Relaxed structures: MoTeS on MgPSe3

In the stack, the two sheets are strained by up to about 3% to share a cell.

The stack (Mg8Mo13P8S13Se24Te13), relaxed in r2SCAN+rVV10:
79
Lattice="12.4407 0 0 -6.2204 10.774 0 0 0 24.2632" pbc="T T F"
Se 4.17 0 6.966
Se 1.023 1.78 6.968
Se 7.245 1.778 6.97
Se -2.083 3.612 6.968
Se 4.139 3.612 6.972
Se 1.058 5.385 6.971
Se 7.279 5.385 6.97
Se -2.085 7.165 6.968
Se 4.133 7.164 6.968
Se -5.191 8.997 6.967
Se 1.027 8.998 6.969
Se 4.166 10.77 6.969
P -0.002 3.592 7.613
P 6.221 3.592 7.615
P -3.108 8.98 7.608
P 3.108 8.977 7.612
Mg -0.001 0.001 8.724
Mg 6.22 0.002 8.725
Mg 3.11 1.796 8.675
Mg 9.33 1.795 8.676
Mg -3.108 5.386 8.725
Mg 3.111 5.388 8.726
Mg 0 7.182 8.677
Mg 6.22 7.181 8.675
P -0.003 3.592 9.839
P 6.222 3.592 9.842
P -3.106 8.981 9.833
P 3.108 8.974 9.838
Se 2.08 0.029 10.438
Se 11.369 1.79 10.448
Se 5.202 8.951 10.443
Se 8.303 0.018 10.464
Se 5.161 1.795 10.464
Se 2.083 3.571 10.466
Se 8.312 3.573 10.464
Se -1.031 5.411 10.461
Se 5.195 5.409 10.466
Se 2.051 7.172 10.463
Se 8.278 7.182 10.454
Se -1.017 8.971 10.454
S 5.573 0.44 13.934
S 8.925 1.278 13.937
S -0.159 2.106 13.945
S 3.186 2.93 13.939
S 6.527 3.762 13.933
S -2.561 4.589 13.935
S 0.79 5.42 13.932
S 4.134 6.252 13.937
S 7.481 7.074 13.945
S -1.609 7.897 13.94
S 1.743 8.738 13.937
S 5.096 9.57 13.951
S -3.995 10.385 13.954
Mo 0.312 0.172 15.386
Mo 3.662 0.997 15.381
Mo 7.008 1.827 15.374
Mo 10.36 2.657 15.378
Mo 1.272 3.487 15.379
Mo 4.617 4.316 15.377
Mo 7.965 5.14 15.377
Mo -1.125 5.968 15.378
Mo 2.222 6.802 15.377
Mo 5.571 7.63 15.383
Mo -3.519 8.453 15.384
Mo -0.171 9.285 15.378
Mo 3.179 10.119 15.38
Te 5.575 0.446 17.23
Te 8.922 1.278 17.229
Te -0.167 2.107 17.233
Te 3.183 2.934 17.231
Te 6.53 3.76 17.228
Te -2.561 4.589 17.23
Te 0.789 5.42 17.23
Te 4.136 6.248 17.231
Te 7.486 7.073 17.233
Te -1.603 7.902 17.232
Te 1.744 8.735 17.23
Te 5.093 9.564 17.235
Te -3.994 10.391 17.236
